Relaxed surfaces of TiCoGeGa4 (P4/mmm)

Miller indices refer to the conventional cell with roughly a = 4.0 Å, c = 6.4 Å. A slab's termination, or an adsorbate's site, needn't be the most stable one. Unless it was free, the lattice is the bulk crystal's, which may come from another functional.

A (112) slab (5 Co, 20 Ga, 5 Ge and 5 Ti atoms), relaxed in r2SCAN:
35
Lattice="5.7687 0 0 0 8.6054 0 0 0 23.6746" pbc="T T F"
Ga 1.434 2.072 7.127
Ga 4.335 2.072 7.127
Ge 2.884 4.472 7.474
Ga 1.421 6.956 7.504
Ga 4.348 6.956 7.504
Co 2.884 0.281 7.614
Ti 0 4.463 7.822
Ga 1.428 0.244 9.392
Ga 4.341 0.244 9.392
Ge 0 2.627 9.685
Co 0 6.982 9.736
Ti 2.884 2.648 9.872
Ga 1.513 5.133 9.87
Ga 4.256 5.133 9.87
Ga 1.424 7.063 11.606
Ga 4.345 7.063 11.606
Ti 0 0.871 11.837
Ge 2.884 0.871 11.837
Co 2.884 5.174 11.837
Ga 1.424 3.285 12.068
Ga 4.345 3.285 12.068
Ga 1.513 5.215 13.804
Ga 4.256 5.215 13.804
Ti 2.884 7.7 13.803
Co 0 3.366 13.939
Ge 0 7.721 13.989
Ga 1.428 1.498 14.283
Ga 4.341 1.498 14.283
Ti 0 5.884 15.853
Co 2.884 1.462 16.061
Ga 1.421 3.391 16.171
Ga 4.348 3.391 16.171
Ge 2.884 5.876 16.2
Ga 1.434 8.275 16.547
Ga 4.335 8.275 16.547

A (100) slab (8 Co, 32 Ga, 8 Ge and 8 Ti atoms), relaxed in r2SCAN:
56
Lattice="4.0791 0 0 0 12.7711 0 0 0 31.0163" pbc="T T F"
Ga 0 4.542 7.409
Ge 2.04 6.386 7.397
Ga 0 8.229 7.409
Ga 2.04 1.822 9.086
Ga 2.04 10.949 9.086
Ga 2.04 4.43 9.345
Ga 2.04 8.341 9.345
Co 0 3.148 9.366
Co 0 9.623 9.366
Ti 0 0 9.681
Ti 0 6.386 9.751
Ge 2.04 0 11.443
Ga 0 1.917 11.422
Ga 0 4.412 11.43
Ga 0 8.359 11.43
Ga 0 10.854 11.422
Ge 2.04 6.386 11.5
Ga 2.04 1.909 13.439
Ga 2.04 10.863 13.439
Ti 0 0 13.508
Co 0 3.184 13.475
Ga 2.04 4.465 13.488
Ti 0 6.386 13.473
Ga 2.04 8.306 13.488
Co 0 9.587 13.475
Ge 2.04 0 15.503
Ga 0 1.909 15.512
Ga 0 4.477 15.504
Ge 2.04 6.386 15.513
Ga 0 8.294 15.504
Ga 0 10.862 15.512
Ti 0 0 17.544
Ga 2.04 1.921 17.529
Co 0 3.201 17.541
Ti 0 6.386 17.508
Co 0 9.57 17.541
Ga 2.04 10.85 17.529
Ga 2.04 4.477 17.577
Ga 2.04 8.294 17.577
Ge 2.04 0 19.516
Ga 0 1.973 19.586
Ga 0 4.469 19.594
Ge 2.04 6.386 19.573
Ga 0 8.302 19.594
Ga 0 10.798 19.586
Ti 0 0 21.266
Ti 0 6.386 21.335
Ga 2.04 1.955 21.671
Co 0 3.237 21.651
Co 0 9.534 21.651
Ga 2.04 10.816 21.671
Ga 2.04 4.564 21.93
Ga 2.04 8.207 21.93
Ge 2.04 0 23.619
Ga 0 1.844 23.608
Ga 0 10.927 23.608

A (102) slab (10 Co, 40 Ga, 10 Ge and 10 Ti atoms), relaxed in r2SCAN:
70
Lattice="8.1582 0 0 0 10.36 0 0 0 27.2709" pbc="T T F"
Ge 2.04 8.684 7.374
Ga 2.04 1.009 7.683
Ga 6.119 1.168 7.832
Ga 0.03 4.313 8.102
Ga 4.049 4.313 8.102
Ga 4.116 9.86 8.613
Ga 8.122 9.86 8.613
Co 4.087 1.98 8.664
Co 8.15 1.98 8.664
Ti 0.272 7.109 8.814
Ti 3.807 7.109 8.814
Ge 6.119 5.698 9.277
Ga 2.04 2.756 9.535
Ga 6.119 3.039 9.564
Ge 2.04 5.431 9.779
Ga 6.119 8.367 9.782
Ga 2.04 8.491 10.102
Ga 4.102 1.059 10.795
Ga 8.135 1.059 10.795
Co 4.116 9.053 11.102
Co 8.121 9.053 11.102
Ti 0.193 3.803 11.268
Ti 3.886 3.803 11.268
Ga 4.153 6.632 11.343
Ga 8.085 6.632 11.343
Ga 6.119 9.829 12.06
Ga 2.04 9.843 12.177
Ge 6.119 2.365 12.318
Ge 2.04 2.234 12.427
Ga 6.119 5.081 12.526
Ga 2.04 5.188 12.66
Ga 4.081 8.279 13.341
Ga 8.156 8.279 13.341
Ti 0 0.724 13.635
Ti 4.079 0.724 13.635
Co 0 5.904 13.635
Co 4.079 5.904 13.635
Ga 0.002 3.529 13.93
Ga 4.077 3.529 13.93
Ga 6.119 6.62 14.611
Ga 2.04 6.727 14.745
Ge 6.119 9.574 14.844
Ge 2.04 9.443 14.953
Ga 6.119 1.964 15.093
Ga 2.04 1.978 15.211
Ga 0.074 5.175 15.928
Ga 4.006 5.175 15.928
Ti 4.272 8.004 16.003
Ti 7.965 8.004 16.003
Co 0.037 2.754 16.169
Co 4.042 2.754 16.169
Ga 0.023 0.389 16.476
Ga 4.056 0.389 16.476
Ga 6.119 3.316 17.169
Ga 2.04 3.441 17.489
Ge 6.119 6.377 17.492
Ga 2.04 8.768 17.707
Ga 6.119 9.051 17.736
Ge 2.04 6.11 17.994
Ti 4.351 4.698 18.457
Ti 7.886 4.698 18.457
Co 0.008 9.827 18.607
Co 4.071 9.827 18.607
Ga 0.037 1.947 18.658
Ga 4.043 1.947 18.658
Ga 4.109 7.494 19.169
Ga 8.128 7.494 19.169
Ga 2.04 0.279 19.439
Ga 6.119 0.438 19.588
Ge 6.119 3.124 19.897
